Relaxed crystal structures

Zr2Ni3Si5 (Ibam), relaxed in r2SCAN:
{"group": "Ibam", "cell": {"a": 9.486, "b": 10.618, "c": 5.47}, "sites": [["Zr", "8j", 0.2659, 0.3689, 0], ["Ni", "8j", 0.1151, 0.1357, 0], ["Ni", "4b", 0.5, 0, 0.25], ["Si", "4a", 0, 0, 0.25], ["Si", "8g", 0, 0.2686, 0.25], ["Si", "8j", 0.3427, 0.107, 0]]}

Sc3Zr2Ni5Sn5 (Imm2), relaxed in r2SCAN:
{"group": "Imm2", "cell": {"a": 4.328, "b": 21.667, "c": 6.136}, "sites": [["Sc", "2a", 0, 0, 0], ["Sc", "4d", 0, 0.1994, 0.0011], ["Zr", "4d", 0, 0.3997, 0.0017], ["Sn", "2a", 0, 0, 0.5001], ["Sn", "4d", 0, 0.2011, 0.5001], ["Sn", "4d", 0, 0.4008, 0.5028], ["Ni", "4d", 0, 0.1001, 0.2555], ["Ni", "4d", 0, 0.3009, 0.2491], ["Ni", "2b", 0, 0.5, 0.2461]]}

ScZr4Co2Ni3Sn5 (C2), relaxed in r2SCAN:
{"group": "C2", "cell": {"a": 13.741, "b": 6.146, "c": 9.723, "beta": 135.03}, "sites": [["Sc", "2a", 0, 0, 0], ["Zr", "4c", 0.4036, -0.0055, 0.2047], ["Zr", "4c", 0.8005, -0.0061, 0.4022], ["Sn", "2a", 0, 0.4973, 0], ["Sn", "4c", 0.3991, 0.4944, 0.1975], ["Sn", "4c", 0.7967, 0.4948, 0.3942], ["Ni", "2b", 0, 0.7452, 0.5], ["Ni", "4c", 0.3978, 0.7484, 0.6952], ["Co", "4c", 0.7973, 0.7428, 0.8977]]}

Sc2Zr3CoNi4Sn5 (C2), relaxed in r2SCAN:
{"group": "C2", "cell": {"a": 13.753, "b": 6.144, "c": 9.708, "beta": 135.02}, "sites": [["Zr", "2a", 0, 0, 0], ["Sc", "4c", 0.3983, -0.0025, 0.1937], ["Zr", "4c", 0.7954, 0.0053, 0.3977], ["Sn", "2a", 0, 0.4994, 0], ["Sn", "4c", 0.3998, 0.5012, 0.1999], ["Sn", "4c", 0.8038, 0.5034, 0.4019], ["Co", "2b", 0, 0.7566, 0.5], ["Ni", "4c", 0.3983, 0.749, 0.6998], ["Ni", "4c", 0.8015, 0.7513, 0.8976]]}

YFeNiSi2 (I-4m2), relaxed in r2SCAN:
{"group": "I-4m2", "cell": {"a": 3.968, "c": 9.564}, "sites": [["Y", "2a", 0, 0, 0], ["Fe", "2c", 0, 0.5, 0.25], ["Ni", "2d", 0, 0.5, 0.75], ["Si", "4e", 0, 0, 0.3705]]}

Sc2Hf2ZrCoNi4Sn5 (C2), relaxed in r2SCAN:
{"group": "C2", "cell": {"a": 13.704, "b": 6.124, "c": 9.68, "beta": 135.02}, "sites": [["Zr", "2a", 0, 0, 0], ["Sc", "4c", 0.398, -0.0012, 0.194], ["Hf", "4c", 0.7954, 0.0056, 0.3973], ["Sn", "2a", 0, 0.4989, 0], ["Sn", "4c", 0.4004, 0.5019, 0.2013], ["Sn", "4c", 0.804, 0.504, 0.4028], ["Co", "2b", 0, 0.7599, 0.5], ["Ni", "4c", 0.3966, 0.7495, 0.6972], ["Ni", "4c", 0.8011, 0.7506, 0.8962]]}
